Relaxed structures: Fd-3m LaMg2(111) on P63/mmc WSe2(0001)

4 cells of LaMg2(111) on 13 of WSe2(0001), with [01-1] along [7-5-20]; the film is strained by −4.0% and −4.0% in the plane and +2.9% along its normal. The learned potential PET-MAD placed the film on the substrate, for up to three pairs of terminations. DFT then relaxed up to 6 Å on each side of the interface, with the rest of the substrate held and the rest of the film rigid, and the same atoms of each slab alone.

The interface (24 La, 48 Mg, 104 Se and 52 W atoms), relaxed in r2SCAN+rVV10:
228
Lattice="-3.2993 11.4292 0 -8.2483 -8.5719 0 0 0 51.84" pbc="T T F"
Se -8.242 -4.769 6.521
Se -4.942 -4.769 6.521
Se -9.892 -1.912 6.521
Se -6.592 -1.912 6.521
Se -3.293 -1.912 6.521
Se -8.242 0.946 6.521
Se -4.942 0.946 6.521
Se -1.643 0.946 6.521
Se -9.892 3.803 6.521
Se -6.592 3.803 6.521
Se -3.293 3.803 6.521
Se -4.942 6.66 6.521
Se -3.293 9.518 6.521
W -8.245 -6.674 8.184
W -6.595 -3.817 8.184
W -8.245 -0.959 8.184
W -4.945 -0.959 8.184
W -1.646 -0.959 8.184
W -9.894 1.898 8.184
W -6.595 1.898 8.184
W -3.296 1.898 8.184
W -8.245 4.755 8.184
W -4.945 4.755 8.184
W -1.646 4.755 8.184
W -6.595 7.613 8.184
W -3.296 7.613 8.184
Se -8.245 -4.769 9.845
Se -4.945 -4.769 9.845
Se -9.894 -1.912 9.845
Se -6.595 -1.912 9.845
Se -3.296 -1.912 9.845
Se -8.245 0.945 9.845
Se -4.945 0.945 9.845
Se -1.646 0.945 9.845
Se -9.894 3.803 9.845
Se -6.595 3.803 9.845
Se -3.296 3.803 9.845
Se -4.945 6.66 9.845
Se -3.296 9.517 9.845
Se -8.248 -6.667 13.161
Se -6.599 -3.81 13.161
Se -8.248 -0.952 13.161
Se -4.949 -0.952 13.161
Se -1.65 -0.952 13.161
Se -9.898 1.905 13.161
Se -6.599 1.905 13.161
Se -3.299 1.905 13.161
Se -8.248 4.762 13.161
Se -4.949 4.762 13.161
Se -1.65 4.762 13.161
Se -6.599 7.619 13.161
Se -3.299 7.619 13.161
W -8.248 -4.762 14.827
W -4.949 -4.762 14.827
W -9.898 -1.905 14.827
W -6.599 -1.905 14.827
W -3.299 -1.905 14.827
W -8.248 0.952 14.827
W -4.949 0.952 14.827
W -1.65 0.952 14.827
W -9.898 3.81 14.827
W -6.599 3.81 14.827
W -3.299 3.81 14.827
W -4.949 6.667 14.827
W -3.299 9.524 14.827
Se -8.248 -6.667 16.493
Se -6.599 -3.81 16.493
Se -8.248 -0.952 16.493
Se -4.949 -0.952 16.493
Se -1.65 -0.952 16.493
Se -9.898 1.905 16.493
Se -6.599 1.905 16.493
Se -3.299 1.905 16.493
Se -8.248 4.762 16.493
Se -4.949 4.762 16.493
Se -1.65 4.762 16.493
Se -6.599 7.619 16.493
Se -3.299 7.619 16.493
Se -8.248 -4.762 19.702
Se -4.949 -4.762 19.702
Se -9.898 -1.905 19.702
Se -6.599 -1.905 19.702
Se -3.299 -1.905 19.702
Se -8.248 0.952 19.702
Se -4.949 0.952 19.702
Se -1.65 0.952 19.702
Se -9.898 3.81 19.702
Se -6.599 3.81 19.702
Se -3.299 3.81 19.702
Se -4.949 6.667 19.702
Se -3.299 9.524 19.702
W -8.248 -6.667 21.369
W -6.599 -3.81 21.369
W -8.248 -0.952 21.369
W -4.949 -0.952 21.369
W -1.65 -0.952 21.369
W -9.898 1.905 21.369
W -6.599 1.905 21.369
W -3.299 1.905 21.369
W -8.248 4.762 21.369
W -4.949 4.762 21.369
W -1.65 4.762 21.369
W -6.599 7.619 21.369
W -3.299 7.619 21.369
Se -8.248 -4.762 23.035
Se -4.949 -4.762 23.035
Se -9.898 -1.905 23.035
Se -6.599 -1.905 23.035
Se -3.299 -1.905 23.035
Se -8.248 0.952 23.035
Se -4.949 0.952 23.035
Se -1.65 0.952 23.035
Se -9.898 3.81 23.035
Se -6.599 3.81 23.035
Se -3.299 3.81 23.035
Se -4.949 6.667 23.035
Se -3.299 9.524 23.035
Se -3.305 1.905 26.203
Se -8.235 -6.674 26.304
Se -6.606 -3.836 26.29
Se -4.974 -0.967 26.305
Se -1.681 -0.979 26.277
Se -8.252 -0.948 26.268
Se -9.909 1.906 26.274
Se -6.618 1.939 26.283
Se -8.233 4.777 26.284
Se -4.96 4.782 26.303
Se -1.623 4.76 26.277
Se -6.629 7.635 26.283
Se -3.306 7.615 26.279
W -9.886 -1.911 27.939
W -1.714 0.935 27.909
W -8.255 0.96 27.939
W -4.938 1.009 27.909
W -3.264 3.77 27.907
W -3.321 9.526 27.938
W -8.247 -4.753 27.981
W -4.951 -4.761 27.967
W -6.651 -1.945 27.952
W -3.305 -1.922 27.982
W -9.846 3.799 27.952
W -6.621 3.824 27.981
W -4.982 6.719 27.952
Se -8.267 -6.754 29.56
Se -8.26 -0.949 29.633
Se -5.027 -0.899 29.561
Se -9.906 1.9 29.624
Se -3.307 1.907 29.609
Se -4.873 4.794 29.565
Se -3.302 7.622 29.619
Se -6.591 -3.824 29.71
Se -1.651 -0.927 29.685
Se -6.587 1.888 29.679
Se -8.254 4.786 29.714
Se -1.684 4.757 29.685
Se -6.626 7.612 29.718
La -9.927 0.014 32.149
La -8.335 -5.452 32.175
La -3.878 -1.503 32.172
La -5.996 4.128 32.174
Mg -7.369 -2.288 32.542
Mg -3.322 1.907 32.473
Mg -9.216 3.352 32.551
Mg -4.927 7.499 32.555
La -4.974 -4.772 32.722
La -0.871 -0.492 32.891
La -6.619 0.982 32.879
La -2.462 5.219 32.868
Mg -7.055 -6.875 35.076
Mg -7.832 -4.02 35.141
Mg -2.888 -2.663 35.14
Mg -5.755 -1.907 35.073
Mg -8.654 -1.176 35.097
Mg -3.704 0.227 35.099
Mg -9.533 1.671 35.109
Mg -1.681 2.4 35.097
Mg -4.575 3.071 35.093
Mg -7.487 3.81 35.139
Mg -5.396 5.909 35.088
Mg -3.314 8.061 35.104
La -4.97 -4.772 37.108
La -0.858 -0.494 37.103
La -6.608 0.944 37.103
La -2.491 5.22 37.102
Mg -8.274 -5.738 37.711
Mg -4.15 -1.452 37.711
Mg -9.924 -0.023 37.711
Mg -5.799 4.263 37.711
La -7.45 -2.402 38.296
La -3.326 1.884 38.296
La -9.1 3.313 38.296
La -4.976 7.599 38.296
Mg -6.626 -5.257 40.317
Mg -4.563 -3.116 40.317
Mg -2.502 -0.971 40.317
Mg -5.388 -0.259 40.316
Mg -8.276 0.458 40.317
Mg -0.439 1.17 40.317
Mg -6.213 2.599 40.317
Mg -1.264 4.027 40.316
Mg -4.152 4.744 40.317
Mg -7.038 5.456 40.316
Mg -2.088 6.885 40.317
Mg -2.914 9.742 40.316
La -7.453 -2.402 42.316
La -3.329 1.884 42.316
La -9.103 3.312 42.316
La -4.979 7.598 42.316
Mg -4.975 -4.789 42.861
Mg -0.851 -0.503 42.861
Mg -6.625 0.926 42.861
Mg -2.501 5.211 42.861
La -8.276 -5.747 43.468
La -4.152 -1.461 43.468
La -9.926 -0.033 43.468
La -5.802 4.253 43.468
Mg -6.202 -3.611 45.392
Mg -9.11 -2.894 45.392
Mg -7.036 -0.735 45.394
Mg -2.078 0.675 45.392
Mg -4.986 1.392 45.392
Mg -7.852 2.104 45.392
Mg -10.759 2.821 45.392
Mg -2.912 3.551 45.394
Mg -8.685 4.98 45.394
Mg -3.728 6.39 45.392
Mg -6.635 7.107 45.392
Mg -4.561 9.265 45.394

The strained slab of Fd-3m LaMg2(111) alone (24 La and 48 Mg atoms), relaxed in r2SCAN+rVV10:
72
Lattice="-3.2993 11.4292 0 -8.2483 -8.5719 0 0 0 26.88" pbc="T T F"
La -8.251 -5.716 6.73
La -4.153 -1.44 6.731
La -9.917 -0.001 6.732
La -5.806 4.295 6.729
Mg -7.444 -2.377 7.144
Mg -3.317 1.911 7.142
Mg -9.091 3.336 7.146
Mg -4.966 7.626 7.143
La -4.969 -4.756 7.866
La -0.841 -0.473 7.862
La -6.621 0.954 7.862
La -2.493 5.246 7.864
Mg -7.031 -6.903 9.79
Mg -7.857 -4.051 9.795
Mg -2.905 -2.615 9.789
Mg -5.793 -1.9 9.79
Mg -8.681 -1.187 9.79
Mg -3.733 0.235 9.79
Mg -9.506 1.663 9.794
Mg -1.668 2.384 9.786
Mg -4.556 3.1 9.784
Mg -7.442 3.812 9.791
Mg -5.381 5.949 9.794
Mg -3.317 8.1 9.79
La -4.969 -4.765 11.849
La -0.845 -0.479 11.852
La -6.616 0.948 11.852
La -2.496 5.233 11.853
Mg -8.268 -5.719 12.381
Mg -4.143 -1.433 12.381
Mg -9.917 -0.004 12.381
Mg -5.793 4.282 12.381
La -7.444 -2.383 12.966
La -3.32 1.903 12.966
La -9.094 3.332 12.966
La -4.97 7.618 12.966
Mg -6.62 -5.238 14.987
Mg -4.557 -3.097 14.987
Mg -2.496 -0.952 14.987
Mg -5.382 -0.24 14.985
Mg -8.27 0.477 14.987
Mg -0.432 1.189 14.987
Mg -6.206 2.618 14.987
Mg -1.258 4.046 14.985
Mg -4.146 4.763 14.987
Mg -7.031 5.474 14.985
Mg -2.082 6.904 14.987
Mg -2.907 9.76 14.985
La -7.447 -2.383 16.986
La -3.323 1.902 16.986
La -9.097 3.331 16.986
La -4.973 7.617 16.986
Mg -4.969 -4.77 17.531
Mg -0.845 -0.484 17.531
Mg -6.619 0.944 17.531
Mg -2.494 5.23 17.531
La -8.27 -5.729 18.138
La -4.146 -1.443 18.138
La -9.92 -0.014 18.138
La -5.795 4.272 18.138
Mg -6.196 -3.592 20.062
Mg -9.104 -2.875 20.062
Mg -7.029 -0.716 20.064
Mg -2.072 0.694 20.062
Mg -4.979 1.411 20.062
Mg -7.846 2.123 20.062
Mg -10.753 2.84 20.062
Mg -2.905 3.57 20.064
Mg -8.679 4.998 20.064
Mg -3.722 6.409 20.062
Mg -6.629 7.125 20.062
Mg -4.555 9.284 20.064

The interface (24 La, 48 Mg, 104 Se and 52 W atoms), relaxed in r2SCAN+rVV10:
228
Lattice="-3.2993 11.4292 0 -8.2483 -8.5719 0 0 0 53.76" pbc="T T F"
Se -8.242 -4.769 7.405
Se -4.942 -4.769 7.405
Se -9.892 -1.912 7.405
Se -6.592 -1.912 7.405
Se -3.293 -1.912 7.405
Se -8.242 0.946 7.405
Se -4.942 0.946 7.405
Se -1.643 0.946 7.405
Se -9.892 3.803 7.405
Se -6.592 3.803 7.405
Se -3.293 3.803 7.405
Se -4.942 6.66 7.405
Se -3.293 9.518 7.405
W -8.245 -6.674 9.068
W -6.595 -3.817 9.068
W -8.245 -0.959 9.068
W -4.945 -0.959 9.068
W -1.646 -0.959 9.068
W -9.894 1.898 9.068
W -6.595 1.898 9.068
W -3.296 1.898 9.068
W -8.245 4.755 9.068
W -4.945 4.755 9.068
W -1.646 4.755 9.068
W -6.595 7.613 9.068
W -3.296 7.613 9.068
Se -8.245 -4.769 10.729
Se -4.945 -4.769 10.729
Se -9.894 -1.912 10.729
Se -6.595 -1.912 10.729
Se -3.296 -1.912 10.729
Se -8.245 0.945 10.729
Se -4.945 0.945 10.729
Se -1.646 0.945 10.729
Se -9.894 3.803 10.729
Se -6.595 3.803 10.729
Se -3.296 3.803 10.729
Se -4.945 6.66 10.729
Se -3.296 9.517 10.729
Se -8.248 -6.667 14.045
Se -6.599 -3.81 14.045
Se -8.248 -0.952 14.045
Se -4.949 -0.952 14.045
Se -1.65 -0.952 14.045
Se -9.898 1.905 14.045
Se -6.599 1.905 14.045
Se -3.299 1.905 14.045
Se -8.248 4.762 14.045
Se -4.949 4.762 14.045
Se -1.65 4.762 14.045
Se -6.599 7.619 14.045
Se -3.299 7.619 14.045
W -8.248 -4.762 15.711
W -4.949 -4.762 15.711
W -9.898 -1.905 15.711
W -6.599 -1.905 15.711
W -3.299 -1.905 15.711
W -8.248 0.952 15.711
W -4.949 0.952 15.711
W -1.65 0.952 15.711
W -9.898 3.81 15.711
W -6.599 3.81 15.711
W -3.299 3.81 15.711
W -4.949 6.667 15.711
W -3.299 9.524 15.711
Se -8.248 -6.667 17.377
Se -6.599 -3.81 17.377
Se -8.248 -0.952 17.377
Se -4.949 -0.952 17.377
Se -1.65 -0.952 17.377
Se -9.898 1.905 17.377
Se -6.599 1.905 17.377
Se -3.299 1.905 17.377
Se -8.248 4.762 17.377
Se -4.949 4.762 17.377
Se -1.65 4.762 17.377
Se -6.599 7.619 17.377
Se -3.299 7.619 17.377
Se -8.248 -4.762 20.586
Se -4.949 -4.762 20.586
Se -9.898 -1.905 20.586
Se -6.599 -1.905 20.586
Se -3.299 -1.905 20.586
Se -8.248 0.952 20.586
Se -4.949 0.952 20.586
Se -1.65 0.952 20.586
Se -9.898 3.81 20.586
Se -6.599 3.81 20.586
Se -3.299 3.81 20.586
Se -4.949 6.667 20.586
Se -3.299 9.524 20.586
W -8.248 -6.667 22.253
W -6.599 -3.81 22.253
W -8.248 -0.952 22.253
W -4.949 -0.952 22.253
W -1.65 -0.952 22.253
W -9.898 1.905 22.253
W -6.599 1.905 22.253
W -3.299 1.905 22.253
W -8.248 4.762 22.253
W -4.949 4.762 22.253
W -1.65 4.762 22.253
W -6.599 7.619 22.253
W -3.299 7.619 22.253
Se -8.248 -4.762 23.919
Se -4.949 -4.762 23.919
Se -9.898 -1.905 23.919
Se -6.599 -1.905 23.919
Se -3.299 -1.905 23.919
Se -8.248 0.952 23.919
Se -4.949 0.952 23.919
Se -1.65 0.952 23.919
Se -9.898 3.81 23.919
Se -6.599 3.81 23.919
Se -3.299 3.81 23.919
Se -4.949 6.667 23.919
Se -3.299 9.524 23.919
Se -1.655 -0.938 27.143
Se -3.313 1.922 27.141
Se -3.3 7.616 27.131
Se -8.256 -6.652 27.155
Se -6.62 -3.805 27.15
Se -8.262 -0.952 27.161
Se -4.972 -0.942 27.153
Se -9.895 1.909 27.163
Se -6.612 1.918 27.158
Se -8.262 4.77 27.156
Se -4.962 4.766 27.155
Se -1.661 4.765 27.195
Se -6.612 7.622 27.155
W -8.234 -4.767 28.844
W -4.98 -4.754 28.82
W -9.923 -1.873 28.835
W -6.617 -1.911 28.822
W -3.309 -1.887 28.805
W -8.245 0.945 28.83
W -4.953 0.973 28.814
W -1.669 0.972 28.809
W -9.914 3.825 28.825
W -6.612 3.824 28.824
W -3.338 3.798 28.834
W -4.937 6.679 28.809
W -3.31 9.506 28.804
Se -8.261 -6.676 30.515
Se -6.604 -3.807 30.532
Se -8.253 -0.945 30.528
Se -4.947 -0.942 30.492
Se -1.662 -0.947 30.476
Se -9.911 1.894 30.491
Se -6.597 1.915 30.522
Se -3.319 1.906 30.517
Se -8.269 4.777 30.51
Se -4.973 4.783 30.519
Se -1.674 4.767 30.526
Se -6.604 7.641 30.479
Se -3.318 7.635 30.517
Mg -5.525 -5.476 33.147
Mg -7.752 -7.431 33.232
Mg -8.347 -4.558 33.184
Mg -3.436 -3.29 33.219
Mg -9.261 -1.701 33.22
Mg -1.493 -1.071 33.232
Mg -4.386 -0.488 33.206
Mg -7.233 0.421 33.206
Mg -10.086 1.17 33.187
Mg -5.083 2.452 33.179
Mg -3.013 4.623 33.175
Mg -5.883 5.304 33.231
La -6.385 -2.534 35.335
La -2.311 1.761 35.308
La -8.009 3.219 35.308
La -3.857 7.482 35.279
Mg -7.22 -5.85 35.747
Mg -3.09 -1.602 35.75
Mg -8.852 -0.098 35.757
Mg -4.711 4.143 35.758
La -9.649 -3.44 36.113
La -5.561 0.791 36.119
La -11.369 2.271 36.119
La -7.222 6.489 36.11
Mg -8.862 -6.321 38.348
Mg -6.801 -4.178 38.347
Mg -4.738 -2.035 38.348
Mg -7.624 -1.319 38.348
Mg -10.512 -0.607 38.348
Mg -2.676 0.108 38.347
Mg -8.45 1.536 38.347
Mg -3.5 2.967 38.348
Mg -6.388 3.679 38.348
Mg -9.274 4.396 38.348
Mg -4.326 5.822 38.347
Mg -5.149 8.682 38.348
La -9.685 -3.462 40.367
La -5.561 0.824 40.367
La -11.335 2.252 40.367
La -7.211 6.538 40.367
Mg -6.389 -2.513 40.949
Mg -2.265 1.773 40.949
Mg -8.039 3.201 40.949
Mg -3.915 7.487 40.949
La -7.213 -5.845 41.534
La -3.089 -1.559 41.534
La -8.863 -0.13 41.534
La -4.739 4.156 41.534
Mg -5.151 -3.703 43.518
Mg -8.033 -2.988 43.524
Mg -5.973 -0.849 43.523
Mg -1.027 0.583 43.518
Mg -3.909 1.298 43.524
Mg -6.801 2.012 43.518
Mg -9.683 2.726 43.524
Mg -1.849 3.437 43.523
Mg -7.622 4.865 43.523
Mg -2.677 6.298 43.518
Mg -5.559 7.012 43.524
Mg -3.498 9.151 43.523
La -7.208 -5.842 45.481
La -3.084 -1.556 45.481
La -8.858 -0.128 45.481
La -4.734 4.158 45.481
Mg -9.693 -3.468 46.187
Mg -5.569 0.818 46.187
Mg -11.343 2.247 46.187
Mg -7.219 6.533 46.187
La -6.395 -2.523 46.534
La -2.271 1.763 46.534
La -8.044 3.192 46.534
La -3.92 7.478 46.534

The strained slab of Fd-3m LaMg2(111) alone (24 La and 48 Mg atoms), relaxed in r2SCAN+rVV10:
72
Lattice="-3.2993 11.4292 0 -8.2483 -8.5719 0 0 0 26.88" pbc="T T F"
Mg -7.633 -7.504 6.714
Mg -5.604 -5.393 6.711
Mg -8.441 -4.69 6.711
Mg -3.509 -3.218 6.714
Mg -9.283 -1.79 6.714
Mg -1.48 -1.107 6.711
Mg -4.317 -0.404 6.711
Mg -7.254 0.321 6.711
Mg -10.091 1.024 6.711
Mg -5.159 2.497 6.714
Mg -3.13 4.607 6.711
Mg -5.967 5.31 6.711
La -6.404 -2.538 8.778
La -2.28 1.748 8.778
La -8.053 3.176 8.778
La -3.929 7.462 8.778
Mg -7.226 -5.866 9.302
Mg -3.102 -1.58 9.302
Mg -8.876 -0.151 9.302
Mg -4.752 4.135 9.302
La -9.7 -3.482 9.736
La -5.576 0.804 9.736
La -11.35 2.232 9.736
La -7.225 6.518 9.736
Mg -8.873 -6.335 11.886
Mg -6.811 -4.192 11.885
Mg -4.749 -2.049 11.886
Mg -7.635 -1.333 11.886
Mg -10.523 -0.62 11.886
Mg -2.687 0.094 11.885
Mg -8.461 1.523 11.885
Mg -3.511 2.953 11.886
Mg -6.399 3.666 11.886
Mg -9.284 4.382 11.886
Mg -4.337 5.809 11.885
Mg -5.16 8.668 11.886
La -9.696 -3.476 13.905
La -5.572 0.81 13.905
La -11.346 2.239 13.905
La -7.222 6.525 13.905
Mg -6.401 -2.527 14.486
Mg -2.276 1.759 14.486
Mg -8.05 3.187 14.486
Mg -3.926 7.473 14.486
La -7.224 -5.858 15.072
La -3.1 -1.572 15.072
La -8.874 -0.144 15.072
La -4.75 4.142 15.072
Mg -5.162 -3.716 17.056
Mg -8.044 -3.002 17.061
Mg -5.984 -0.863 17.06
Mg -1.038 0.57 17.056
Mg -3.92 1.284 17.061
Mg -6.812 1.998 17.056
Mg -9.694 2.713 17.061
Mg -1.859 3.423 17.06
Mg -7.633 4.852 17.06
Mg -2.688 6.284 17.056
Mg -5.57 6.999 17.061
Mg -3.509 9.138 17.06
La -7.219 -5.856 19.019
La -3.095 -1.57 19.019
La -8.869 -0.141 19.019
La -4.745 4.145 19.019
Mg -9.704 -3.482 19.725
Mg -5.58 0.804 19.725
Mg -11.354 2.233 19.725
Mg -7.23 6.519 19.725
La -6.406 -2.536 20.071
La -2.281 1.75 20.071
La -8.055 3.178 20.071
La -3.931 7.464 20.071
